Relaxed structures from a DFT study of an O vacancy holding one H in amorphous In-Ga oxide (In:Ga = 1:1)

They can include metastable forms and reference structures, such as a clean host or a free molecule. Learned potentials proposed many of the starting structures, and made any amorphous part.

A periodic cell (Ga36HIn36O107, charge +1), relaxed in r2SCAN:
180
Lattice="13.1439 0 0 0 13.1439 0 0 0 13.1439" pbc="T T T"
O 2.558 2.17 0.004
O 5.677 7.478 0.138
O 3.803 12.744 0.143
In 10.494 7.397 0.168
O 13 4.01 0.257
Ga 12.767 9.964 0.374
In 2.715 10.735 0.396
O 12.732 0.872 0.541
O 9.607 5.444 0.506
Ga 7.985 0.367 0.596
Ga 5.413 3.518 0.572
In 7.455 6.384 0.606
In 8.058 10.126 0.845
O 12.21 6.445 0.948
Ga 8.32 3.204 1.011
O 6.951 4.428 1.024
O 8.723 8.097 1.043
O 11.371 11.391 0.991
O 3.337 7.664 1.348
O 0.9 11.229 1.26
In 0.857 2.441 1.383
In 11.345 4.402 1.48
O 7.342 1.758 1.641
In 3.712 0.907 1.759
O 7.931 12.068 1.771
Ga 12.002 12.926 1.848
O 9.862 3.063 1.914
In 5.247 8.58 1.913
O 4.667 2.78 2.034
O 12.446 9.052 1.983
O 4.186 10.581 2.086
O 10.361 0.423 2.545
O 6.777 6.91 2.629
O 6.863 9.696 2.638
O 1.901 1.035 2.664
O 1.836 3.851 2.688
O 12.34 2.764 2.819
O 5.305 0.383 3.012
In 12.301 7.329 3.044
In 6.091 11.655 3.028
O 9.567 10.01 3.096
In 0.27 10.492 3.139
O 4.158 5.462 3.218
Ga 6.066 2.133 3.333
In 2.731 7.09 3.253
In 8.4 8.191 3.266
Ga 10.622 2.105 3.396
O 11.586 5.291 3.447
In 9.359 12.04 3.53
O 12.78 12.444 3.467
O 6.747 3.923 3.643
Ga 5.978 5.573 3.638
O 1.991 9.276 3.59
Ga 3.367 3.846 3.692
O 0.864 6.455 3.803
Ga 3.567 10.293 3.828
O 4.416 8.391 3.915
In 0.316 4.338 4.042
O 10.359 7.452 4.009
In 1.276 0.261 4.465
O 4.505 2.678 4.558
O 9.706 3.508 4.581
Ga 10.187 5.548 4.676
O 2.574 11.726 4.666
O 7.324 1.815 4.823
O 12.648 9.272 4.75
O 5.088 10.847 4.838
O 7.509 12.033 4.752
O 8.358 5.699 4.858
In 10.541 9.457 4.931
O 10.836 1.233 5.103
Ga 7.881 3.702 5.103
O 8.262 8.71 5.316
O 10.458 11.537 5.261
O 2.346 4.343 5.354
O 5.753 6.18 5.377
Ga 4.652 7.639 5.637
In 1.411 9.027 5.584
O 12.841 3.248 5.676
O 2.815 7.322 5.659
Ga 6.969 0.364 5.834
In 6.875 10.229 5.848
O 2.184 1.473 6.005
Ga 11.45 12.886 5.98
Ga 4.011 1.816 6.073
O 5.128 0.345 6.204
O 0.146 12.91 6.2
In 10.909 2.966 6.296
In 7.503 6.888 6.326
O 10.763 5.153 6.417
In 3.774 11.801 6.471
Ga 2.529 5.743 6.567
O 5.899 8.456 6.697
O 7.273 4.104 6.913
O 2.753 9.992 6.892
In 1.257 3.219 6.998
O 10.7 9.04 6.98
O 0.768 8.332 7.387
O 7.758 0 7.501
O 1.14 5.227 7.624
O 4.047 5.807 7.569
O 9.477 2.38 7.677
O 5.387 11.211 7.713
O 10.979 0.012 7.771
Ga 0.962 0.378 7.778
O 4.068 2.602 7.764
O 7.752 10.092 7.769
Ga 12.263 8.796 7.889
In 5.366 4.279 8.022
O 8.707 7.192 8.026
Ga 9.193 9.039 8.012
O 2.845 13.038 8.143
In 10.605 5.661 8.362
Ga 2.359 8.852 8.36
Ga 9.331 0.525 8.46
O 0.436 2.038 8.475
Ga 8.235 3.482 8.459
Ga 6.449 12.409 8.635
In 5.833 9.393 8.691
O 11.959 7.168 8.807
O 4.073 8.328 8.81
O 0.444 12.242 8.973
Ga 3.969 1.15 9.141
O 12.271 4.554 9.201
Ga 0.372 6.001 9.209
O 5.792 0.817 9.323
O 6.008 6.083 9.315
O 11.975 9.837 9.34
O 9.042 4.861 9.42
Ga 3.984 6.546 9.422
O 1.978 6.985 9.425
In 11.625 11.916 9.431
O 6.704 3.359 9.507
O 9.527 12.031 9.622
O 9.247 9.101 9.877
O 1.783 9.711 9.853
O 8.878 1.496 10.035
In 2.168 11.689 9.986
O 3.897 4.761 10.121
In 7.887 7.053 10.056
O 6.739 11.303 10.121
Ga 12.563 2.942 10.16
Ga 8.493 10.747 10.438
O 3.106 1.988 10.54
O 6.513 8.607 10.506
In 11.341 8.319 10.609
O 3.915 12.667 10.607
O 11.912 1.184 10.718
In 6.954 1.677 10.931
H 0.819 3.398 10.943
In 5.825 4.707 11.029
O 13.082 6.742 11.2
O 9.95 6.851 11.223
In 1.798 8.093 11.249
O 11.008 3.392 11.312
O 3.865 7.436 11.428
Ga 10.082 1.772 11.489
In 9.474 4.748 11.568
O 11.921 11.804 11.553
In 2.787 3.795 11.656
O 7.514 5.76 11.703
O 1.459 12.797 11.688
Ga 2.971 0.715 11.921
Ga 5.285 8.767 11.913
O 3.942 10.143 11.917
In 5.398 11.774 11.906
Ga 12.899 0.194 11.971
O 5.594 2.802 12.031
O 9.01 10.766 12.235
O 6.818 0.11 12.339
O 8.569 2.861 12.304
O 11.429 9.072 12.516
O 2.053 5.684 12.58
Ga 10.434 11.835 12.619
O 1.23 9.335 12.74
O 9.673 0.405 12.779
Ga 0.234 5.718 12.777
O 4.478 4.876 12.867
O 6.251 10.117 12.981
Ga 3.73 6.53 13.097

A periodic cell (Ga36HIn36O107, charge +1), relaxed in HSE06:
180
Lattice="13.1439 0 0 0 13.1439 0 0 0 13.1439" pbc="T T T"
O 2.56 2.149 0.019
In 10.523 7.369 0.137
O 3.792 12.734 0.145
O 5.716 7.526 0.151
O 12.991 3.961 0.285
Ga 12.794 9.934 0.375
In 2.739 10.713 0.406
O 9.637 5.442 0.479
Ga 7.971 0.35 0.576
O 12.75 0.851 0.556
Ga 5.477 3.523 0.582
In 7.461 6.389 0.6
In 8.039 10.109 0.788
O 12.231 6.417 0.93
Ga 8.35 3.182 1
O 7.011 4.432 1.044
O 8.752 8.093 1.026
O 11.409 11.378 0.957
O 0.931 11.182 1.267
In 0.864 2.424 1.41
O 3.368 7.62 1.383
In 11.344 4.393 1.476
O 7.362 1.748 1.615
In 3.72 0.915 1.746
O 7.944 12.041 1.743
O 9.881 3.05 1.915
Ga 12.022 12.897 1.851
O 4.703 2.758 2.008
In 5.251 8.54 1.951
O 12.454 9.029 1.982
O 4.197 10.546 2.088
O 10.39 0.392 2.563
O 6.786 6.908 2.636
O 6.873 9.691 2.589
O 1.921 1.018 2.668
O 1.824 3.819 2.744
O 12.345 2.76 2.837
O 5.317 0.366 2.977
In 12.29 7.304 3.022
In 6.101 11.644 3.006
O 9.589 10.006 3.121
In 0.28 10.462 3.132
In 8.422 8.209 3.239
Ga 6.037 2.13 3.339
O 4.139 5.461 3.276
In 2.721 7.085 3.274
Ga 10.635 2.091 3.39
O 11.563 5.288 3.439
In 9.357 12.024 3.522
O 12.821 12.413 3.45
O 1.998 9.275 3.619
O 6.704 3.924 3.667
Ga 5.97 5.583 3.655
Ga 3.333 3.865 3.77
O 0.852 6.447 3.78
Ga 3.576 10.288 3.832
O 4.404 8.381 3.935
In 0.286 4.339 4.038
O 10.363 7.453 4.007
In 1.298 0.238 4.461
O 4.458 2.644 4.553
O 9.683 3.511 4.58
Ga 10.171 5.554 4.68
O 2.603 11.727 4.681
O 7.51 12.032 4.733
O 7.295 1.812 4.813
O 12.66 9.287 4.754
O 5.109 10.84 4.817
O 8.345 5.697 4.862
In 10.566 9.461 4.932
O 10.847 1.254 5.101
Ga 7.86 3.701 5.101
O 10.468 11.542 5.248
O 8.243 8.709 5.284
O 2.326 4.354 5.408
O 5.755 6.196 5.39
In 1.406 9.027 5.6
O 12.796 3.333 5.702
O 2.804 7.315 5.69
Ga 4.639 7.637 5.655
Ga 6.948 0.357 5.815
In 6.872 10.222 5.816
O 2.151 1.485 6.021
Ga 11.446 12.899 5.969
Ga 3.985 1.802 6.089
O 5.109 0.332 6.188
O 0.14 12.926 6.177
In 10.872 2.983 6.282
In 7.503 6.917 6.295
O 10.709 5.17 6.434
In 3.777 11.785 6.478
Ga 2.518 5.75 6.621
O 5.891 8.472 6.688
O 7.254 4.078 6.911
O 2.757 9.978 6.889
In 1.202 3.25 7.011
O 10.68 9.002 6.972
O 0.746 8.359 7.394
O 7.736 0.026 7.488
O 4.051 5.785 7.591
Ga 0.975 0.404 7.741
O 9.48 2.403 7.689
O 1.152 5.232 7.696
O 7.734 10.124 7.725
O 5.365 11.219 7.728
O 10.957 0.028 7.75
O 4.101 2.586 7.771
Ga 12.242 8.788 7.9
In 5.372 4.265 8.025
O 8.636 7.231 8.024
Ga 9.154 9.056 7.977
O 2.848 13.047 8.136
Ga 9.314 0.547 8.447
In 10.647 5.663 8.38
Ga 2.364 8.845 8.365
O 0.44 2.042 8.466
Ga 8.235 3.509 8.452
Ga 6.441 12.417 8.62
In 5.829 9.404 8.673
O 4.087 8.328 8.816
O 11.941 7.2 8.889
O 0.434 12.273 8.937
Ga 3.966 1.151 9.148
O 12.273 4.561 9.202
O 5.781 0.805 9.346
Ga 0.382 6.012 9.298
O 5.99 6.055 9.328
O 11.937 9.889 9.301
O 9.046 4.897 9.4
Ga 3.985 6.544 9.427
O 1.997 7.037 9.399
In 11.621 11.966 9.406
O 6.712 3.366 9.506
O 9.524 12.064 9.604
O 9.21 9.157 9.84
O 1.798 9.74 9.843
O 8.868 1.504 10.032
In 7.839 7.031 10.029
In 2.134 11.719 9.961
O 6.737 11.311 10.099
Ga 12.554 2.965 10.182
O 3.884 4.775 10.167
Ga 8.487 10.804 10.433
O 6.485 8.586 10.475
O 3.129 1.983 10.566
In 11.171 8.456 10.568
O 3.886 12.652 10.607
O 11.902 1.217 10.735
In 6.952 1.679 10.921
H 0.813 3.388 10.953
In 5.827 4.704 11.033
O 0.09 6.617 11.207
O 9.935 6.885 11.21
In 1.806 8.127 11.226
O 10.988 3.417 11.298
Ga 10.072 1.789 11.478
O 3.836 7.432 11.469
O 11.901 11.838 11.518
In 9.465 4.767 11.554
In 2.838 3.765 11.698
O 7.517 5.765 11.698
O 1.435 12.817 11.66
Ga 2.956 0.697 11.928
Ga 5.29 8.771 11.914
O 3.95 10.136 11.94
In 5.381 11.783 11.876
Ga 12.886 0.212 11.971
O 5.624 2.814 12.035
O 9.052 10.752 12.214
O 6.811 0.107 12.314
O 8.583 2.874 12.295
O 11.484 9.022 12.494
Ga 10.444 11.854 12.616
O 2.109 5.536 12.727
O 1.252 9.314 12.745
O 9.664 0.408 12.769
Ga 0.288 5.645 12.798
O 4.578 4.907 12.884
O 6.287 10.154 12.893
Ga 3.722 6.504 13.114

A periodic cell (Ga36HIn36O107, net moment 1 μB), relaxed in r2SCAN:
180
Lattice="13.1439 0 0 0 13.1439 0 0 0 13.1439" pbc="T T T"
O 3.816 12.734 0.134
In 10.495 7.426 0.178
O 5.922 7.727 0.22
O 12.948 4.055 0.309
Ga 12.779 10.026 0.34
In 2.718 10.83 0.441
O 12.717 0.954 0.507
Ga 7.944 0.321 0.62
Ga 5.376 3.63 0.643
O 9.597 5.481 0.562
In 7.408 6.344 0.658
In 8.035 10.101 0.773
O 11.388 11.402 0.93
O 12.184 6.467 1.027
O 8.725 8.102 1.05
Ga 8.312 3.128 1.095
O 7.004 4.382 1.151
O 3.318 7.58 1.318
O 0.904 11.255 1.309
In 0.853 2.508 1.357
In 11.331 4.429 1.551
In 3.722 0.96 1.708
O 7.369 1.684 1.74
O 7.922 12.011 1.766
Ga 12.025 12.938 1.764
O 9.89 3.041 1.941
O 12.489 9.035 1.919
In 5.212 8.504 1.99
O 4.664 2.805 2.073
O 4.17 10.5 2.085
O 10.379 0.397 2.532
O 1.917 1.131 2.63
O 6.856 9.673 2.592
O 1.783 3.965 2.702
O 6.753 6.876 2.706
O 12.368 2.735 2.914
O 5.282 0.36 2.981
In 6.066 11.622 2.999
In 12.265 7.35 3.068
O 9.596 9.976 3.117
In 0.232 10.455 3.147
In 2.714 6.955 3.2
In 8.385 8.196 3.235
O 4.164 5.41 3.265
Ga 6.047 2.102 3.363
Ga 10.644 2.062 3.417
O 12.746 12.423 3.408
O 11.657 5.265 3.538
In 9.377 12.005 3.504
O 1.945 9.238 3.555
Ga 3.313 3.82 3.729
O 6.708 3.883 3.739
Ga 5.973 5.538 3.723
Ga 3.515 10.214 3.843
O 4.333 8.301 3.941
O 0.847 6.614 4.005
O 10.296 7.381 3.97
In 0.317 4.241 4.202
In 1.277 0.188 4.324
O 2.657 11.761 4.544
O 4.437 2.622 4.563
O 9.694 3.491 4.607
Ga 10.166 5.514 4.686
O 12.556 9.152 4.677
O 7.51 11.996 4.722
O 7.318 1.783 4.843
O 5.118 10.757 4.776
O 8.332 5.647 4.919
In 10.484 9.402 4.974
O 10.811 1.205 5.115
Ga 7.868 3.656 5.178
O 2.249 4.279 5.343
O 8.267 8.678 5.315
O 10.441 11.489 5.272
In 1.289 8.559 5.416
O 5.711 6.127 5.473
O 2.832 7.133 5.749
Ga 4.606 7.612 5.683
Ga 6.976 0.316 5.82
In 6.89 10.209 5.843
O 12.817 3.132 5.862
O 2.187 1.24 5.964
Ga 11.436 12.848 5.962
Ga 3.969 1.763 6.078
O 0.14 12.748 6.077
O 5.135 0.3 6.167
In 7.494 6.872 6.347
In 10.825 2.924 6.365
O 10.772 5.151 6.416
In 3.836 11.715 6.354
O 2.877 9.8 6.533
Ga 2.46 5.551 6.641
O 5.901 8.426 6.7
O 7.284 4.068 6.996
O 10.725 8.911 7.012
Ga 1.218 0.364 7.379
O 0.784 8.406 7.376
O 7.773 13.05 7.463
O 9.306 2.285 7.593
In 0.648 3.344 7.646
O 10.962 0.027 7.738
O 4.166 2.554 7.737
O 3.926 5.693 7.704
O 5.42 11.166 7.663
O 0.997 5.381 7.759
O 7.787 10.048 7.754
In 5.399 4.29 8.006
Ga 12.285 8.75 7.953
Ga 9.211 8.987 8.036
O 8.675 7.155 8.075
Ga 2.45 8.969 8.144
O 2.967 12.962 8.069
In 10.644 5.576 8.372
Ga 9.296 0.52 8.456
Ga 8.21 3.366 8.603
Ga 6.465 12.376 8.6
O 11.909 3.723 8.712
In 5.882 9.374 8.69
O 4.08 8.382 8.848
O 12.009 7.067 8.893
O 0.43 12.861 8.926
Ga 4.06 1.155 9.074
O 5.853 0.793 9.31
O 12.055 9.896 9.344
O 5.913 6.081 9.36
In 11.676 12.051 9.433
O 9.079 4.794 9.464
Ga 3.924 6.56 9.474
O 1.909 10.037 9.531
O 6.608 3.413 9.585
Ga 0.553 6.146 9.589
O 2.013 7.263 9.566
O 9.537 12.115 9.654
O 9.336 9.161 9.868
In 2.083 11.998 9.883
O 8.715 1.624 9.974
In 7.853 6.984 10.079
O 6.761 11.281 10.08
H 0.84 4.658 10.205
Ga 12.137 2.89 10.348
O 3.71 4.827 10.301
Ga 8.532 10.776 10.427
O 3.169 1.958 10.453
O 6.58 8.604 10.502
O 11.464 1.123 10.613
In 11.336 8.337 10.629
O 3.939 12.691 10.601
In 6.818 1.749 10.995
In 5.65 4.745 11.106
In 2.316 8.727 11.108
O 0.534 2.381 11.166
O 9.866 6.881 11.235
O 12.883 6.709 11.304
In 2.298 3.648 11.397
Ga 9.861 1.748 11.521
O 10.854 3.421 11.549
O 3.983 7.431 11.477
O 12.041 11.964 11.523
In 9.35 4.785 11.664
O 7.436 5.728 11.734
O 1.464 12.843 11.707
Ga 12.967 0.578 11.819
In 5.389 11.825 11.828
Ga 2.989 0.754 11.914
O 3.911 10.057 11.915
Ga 5.412 8.796 11.959
O 5.473 2.856 12.125
O 9.066 10.792 12.211
O 6.769 0.162 12.355
O 8.44 2.831 12.359
O 11.424 9.108 12.515
Ga 10.509 11.886 12.532
O 2.007 5.468 12.649
O 1.246 9.499 12.628
O 9.601 0.381 12.8
Ga 0.202 5.767 12.83
O 6.284 10.282 12.854
Ga 3.528 6.451 13.028
O 2.601 2.182 13.142
O 4.814 5.207 13.073

A periodic cell (Ga36HIn36O107, net moment 1 μB), relaxed in HSE06:
180
Lattice="13.1439 0 0 0 13.1439 0 0 0 13.1439" pbc="T T T"
O 2.596 2.173 0.003
O 3.795 12.728 0.133
In 10.494 7.416 0.164
O 5.963 7.767 0.226
Ga 12.805 9.988 0.332
O 12.942 4.043 0.357
In 2.737 10.811 0.444
O 12.731 0.937 0.514
Ga 7.935 0.316 0.614
Ga 5.399 3.645 0.648
O 9.595 5.488 0.555
In 7.408 6.349 0.657
In 8.014 10.094 0.743
O 11.423 11.387 0.899
O 12.167 6.454 1.034
O 8.736 8.11 1.043
Ga 8.322 3.126 1.088
O 7.027 4.391 1.161
O 3.346 7.564 1.317
O 0.927 11.205 1.3
In 0.853 2.492 1.369
In 11.324 4.436 1.57
In 3.726 0.964 1.697
O 7.391 1.682 1.737
O 7.926 11.999 1.753
Ga 12.048 12.909 1.758
O 9.899 3.041 1.941
O 12.501 9.008 1.912
In 5.219 8.499 1.996
O 4.689 2.788 2.053
O 4.178 10.484 2.085
O 10.404 0.365 2.533
O 1.924 1.107 2.617
O 6.86 9.678 2.569
O 1.768 3.929 2.74
O 6.757 6.881 2.712
O 12.366 2.722 2.931
O 5.291 0.352 2.95
In 6.076 11.623 2.998
In 12.264 7.338 3.072
O 9.61 9.969 3.13
In 0.229 10.427 3.13
In 2.716 6.966 3.18
In 8.397 8.211 3.214
O 4.142 5.413 3.298
Ga 10.649 2.04 3.396
Ga 6.034 2.103 3.357
O 12.787 12.393 3.386
In 9.379 11.989 3.491
O 11.669 5.26 3.562
O 1.947 9.266 3.579
Ga 5.958 5.552 3.732
Ga 3.287 3.835 3.779
O 6.675 3.894 3.759
Ga 3.522 10.226 3.844
O 4.315 8.295 3.935
O 0.868 6.653 3.993
O 10.291 7.37 3.966
In 0.298 4.199 4.215
In 1.303 0.165 4.312
O 4.405 2.606 4.556
O 9.673 3.497 4.598
O 2.705 11.782 4.553
Ga 10.16 5.516 4.702
O 12.553 9.133 4.664
O 7.521 12.001 4.717
O 7.298 1.786 4.833
O 5.14 10.747 4.767
O 8.328 5.643 4.953
In 10.495 9.4 4.973
O 10.799 1.204 5.102
Ga 7.848 3.662 5.177
O 10.456 11.488 5.245
O 8.262 8.688 5.286
O 2.217 4.3 5.36
In 1.285 8.541 5.408
O 5.713 6.156 5.476
Ga 4.599 7.633 5.678
Ga 6.975 0.32 5.813
O 2.835 7.152 5.814
In 6.903 10.215 5.826
O 12.791 3.151 5.901
O 2.181 1.236 5.957
O 0.133 12.763 6.049
Ga 11.431 12.85 5.951
Ga 3.965 1.743 6.079
O 5.136 0.288 6.154
In 10.795 2.924 6.324
In 7.492 6.917 6.32
O 10.747 5.141 6.436
In 3.854 11.706 6.359
O 2.884 9.811 6.523
Ga 2.451 5.557 6.664
O 5.897 8.454 6.679
O 7.27 4.004 7.001
O 10.708 8.92 7.011
Ga 1.219 0.35 7.353
O 0.775 8.45 7.365
O 7.764 13.084 7.468
O 9.363 2.302 7.638
O 4.187 2.528 7.734
In 0.611 3.382 7.68
O 3.909 5.622 7.738
O 7.774 10.067 7.73
O 5.41 11.175 7.687
O 10.949 13.139 7.725
O 0.981 5.406 7.771
Ga 12.271 8.748 7.95
In 5.409 4.26 8.012
Ga 9.19 9.002 8.033
O 8.608 7.194 8.071
Ga 2.453 8.976 8.125
O 2.963 12.969 8.062
In 10.679 5.549 8.392
Ga 9.303 0.526 8.461
Ga 8.217 3.367 8.61
Ga 6.471 12.381 8.604
In 5.87 9.373 8.666
O 11.941 3.788 8.793
O 4.077 8.352 8.813
O 11.99 7.082 8.9
O 0.422 12.848 8.891
Ga 4.054 1.149 9.082
O 5.84 0.779 9.339
O 12.05 9.893 9.339
O 5.897 6.054 9.367
In 11.676 12.037 9.414
O 9.079 4.815 9.453
Ga 3.918 6.543 9.473
O 1.958 10.052 9.521
O 6.616 3.412 9.59
Ga 0.558 6.143 9.617
O 2.006 7.27 9.59
O 9.545 12.134 9.658
O 9.34 9.198 9.853
In 2.068 12.012 9.863
O 8.706 1.63 9.981
In 7.817 6.965 10.059
O 6.776 11.295 10.08
H 0.914 4.642 10.196
Ga 12.142 2.929 10.408
O 3.706 4.844 10.36
Ga 8.539 10.8 10.431
O 3.173 1.955 10.464
O 6.558 8.593 10.465
O 11.466 1.167 10.632
In 11.294 8.345 10.611
O 3.915 12.684 10.604
In 6.816 1.753 10.997
In 5.65 4.745 11.113
In 2.351 8.75 11.091
O 0.537 2.402 11.2
O 9.834 6.902 11.23
O 12.832 6.618 11.3
In 2.305 3.64 11.407
Ga 9.854 1.761 11.524
O 3.988 7.442 11.488
O 12.019 11.993 11.491
O 10.834 3.445 11.575
In 9.339 4.804 11.661
O 7.431 5.735 11.732
O 1.443 12.857 11.67
Ga 12.955 0.589 11.817
In 5.382 11.839 11.81
Ga 2.967 0.746 11.915
Ga 5.424 8.8 11.949
O 3.925 10.06 11.924
O 5.498 2.878 12.13
O 9.085 10.788 12.211
O 6.75 0.173 12.356
O 8.44 2.841 12.359
O 11.459 9.065 12.5
Ga 10.515 11.896 12.529
O 1.271 9.475 12.615
O 2 5.456 12.677
O 9.59 0.38 12.793
Ga 0.191 5.737 12.84
O 6.301 10.3 12.801
Ga 3.522 6.44 13.015
O 4.84 5.229 13.091

A periodic cell (Ga36HIn36O107, charge -1), relaxed in r2SCAN:
180
Lattice="13.1439 0 0 0 13.1439 0 0 0 13.1439" pbc="T T T"
O 2.608 2.175 0.011
In 10.497 7.432 0.183
O 5.949 7.723 0.214
O 3.83 12.729 0.166
O 12.963 4.065 0.32
Ga 12.762 10.015 0.394
In 2.711 10.844 0.436
O 12.69 0.939 0.504
O 9.592 5.49 0.543
Ga 7.957 0.314 0.607
Ga 5.395 3.617 0.617
In 7.433 6.345 0.648
In 8.035 10.104 0.78
O 11.36 11.395 0.921
O 12.19 6.49 1.015
Ga 8.313 3.127 1.076
O 7.013 4.386 1.128
O 8.736 8.112 1.075
O 0.894 11.273 1.301
In 0.84 2.472 1.354
O 3.366 7.527 1.358
In 11.324 4.437 1.534
In 3.713 0.986 1.71
O 7.369 1.68 1.72
O 7.909 12.014 1.763
Ga 11.997 12.922 1.768
O 9.884 3.044 1.921
In 5.232 8.453 2.006
O 12.475 9.078 1.998
O 4.705 2.797 2.054
O 4.169 10.462 2.062
O 10.347 0.41 2.523
O 1.884 1.028 2.59
O 6.841 9.68 2.605
O 1.826 3.833 2.728
O 6.766 6.873 2.703
O 12.35 2.747 2.885
O 5.261 0.362 3.001
In 6.043 11.625 2.985
In 12.306 7.352 3.09
O 9.594 9.999 3.132
In 0.366 10.48 3.178
Ga 6.079 2.098 3.334
O 4.174 5.414 3.3
In 2.696 6.947 3.256
In 8.395 8.216 3.264
Ga 10.63 2.078 3.407
O 12.686 12.407 3.412
O 11.571 5.284 3.49
O 1.971 8.998 3.5
In 9.374 12.019 3.52
O 6.742 3.883 3.708
Ga 5.994 5.532 3.726
Ga 3.326 3.831 3.785
Ga 3.506 10.118 3.782
O 0.819 6.382 3.861
O 10.333 7.451 4.026
O 4.412 8.305 3.998
In 0.304 4.264 4.146
In 1.252 0.135 4.306
O 2.229 11.379 4.408
O 4.506 2.65 4.559
O 9.69 3.517 4.596
Ga 10.151 5.548 4.681
O 12.644 9.21 4.738
O 7.491 11.966 4.713
O 7.369 1.772 4.802
O 4.965 10.879 4.776
O 8.315 5.693 4.873
In 10.55 9.453 4.961
O 10.772 1.233 5.109
Ga 7.882 3.658 5.157
O 8.197 8.715 5.311
O 10.456 11.529 5.291
O 2.283 4.257 5.381
O 5.719 6.081 5.495
In 1.411 8.91 5.527
O 2.751 7.192 5.721
Ga 4.575 7.521 5.729
Ga 7.073 0.316 5.814
O 2.598 0.695 5.834
O 12.8 3.252 5.823
In 6.766 10.215 5.84
Ga 11.452 12.907 5.966
Ga 4.107 1.744 6.057
O 0.148 12.988 6.094
O 5.275 0.311 6.245
In 7.494 6.907 6.328
In 3.724 11.882 6.342
In 10.84 2.961 6.35
O 10.704 5.18 6.421
Ga 2.394 5.588 6.639
O 5.841 8.42 6.711
O 2.808 9.984 6.732
O 7.282 4.068 6.96
O 10.707 8.919 6.997
O 0.793 8.392 7.403
Ga 1.19 0.6 7.493
O 7.814 13.048 7.478
O 9.323 2.305 7.592
In 0.713 3.202 7.615
O 3.92 5.788 7.643
O 5.374 11.184 7.621
O 10.968 0.038 7.747
O 4.182 2.596 7.697
O 7.745 10.058 7.731
O 1.004 5.288 7.803
Ga 12.266 8.707 7.934
In 5.389 4.349 7.958
Ga 9.181 9.007 8.011
O 8.634 7.184 8.062
O 2.958 13.065 8.188
Ga 2.4 8.982 8.274
In 10.694 5.517 8.392
Ga 9.319 0.528 8.471
Ga 6.432 12.396 8.549
Ga 8.201 3.39 8.563
O 11.931 3.717 8.704
In 5.857 9.413 8.694
O 12.017 7.04 8.886
O 4.065 8.409 8.883
O 0.429 12.709 8.889
Ga 4.059 1.226 9.069
O 5.839 0.8 9.303
O 5.905 6.09 9.334
O 12.028 9.85 9.33
O 9.069 4.81 9.448
In 11.689 12.01 9.418
O 6.604 3.419 9.544
Ga 3.924 6.576 9.466
Ga 0.566 6.107 9.572
O 2.01 7.255 9.581
O 1.851 10.014 9.672
O 9.555 12.105 9.665
O 9.304 9.158 9.852
In 2.097 11.995 9.887
O 8.729 1.619 9.976
O 6.747 11.296 10.045
In 7.855 7.015 10.065
Ga 12.159 2.885 10.336
H 0.847 4.649 10.262
O 3.712 4.828 10.254
Ga 8.516 10.78 10.412
O 3.216 1.984 10.495
O 6.555 8.61 10.497
O 11.475 1.125 10.613
In 11.345 8.323 10.631
O 3.947 12.681 10.655
In 6.831 1.74 10.965
In 5.653 4.741 11.071
O 0.542 2.367 11.179
O 9.87 6.89 11.237
In 2.285 8.671 11.196
O 12.9 6.713 11.294
In 2.296 3.655 11.394
Ga 9.879 1.754 11.516
O 10.867 3.436 11.531
O 3.985 7.412 11.495
O 12.043 11.955 11.515
In 9.347 4.788 11.64
O 7.436 5.74 11.71
O 1.473 12.844 11.72
Ga 12.967 0.562 11.818
In 5.4 11.821 11.835
Ga 3.006 0.746 11.925
O 3.899 10.034 11.944
Ga 5.402 8.791 11.965
O 5.508 2.856 12.099
O 9.054 10.789 12.201
O 6.785 0.161 12.341
O 8.454 2.837 12.345
O 11.433 9.105 12.522
Ga 10.507 11.877 12.509
O 2.014 5.474 12.648
O 1.245 9.421 12.74
O 9.609 0.379 12.789
Ga 0.207 5.775 12.83
O 6.294 10.278 12.846
O 4.814 5.179 13.039
Ga 3.542 6.432 13.052
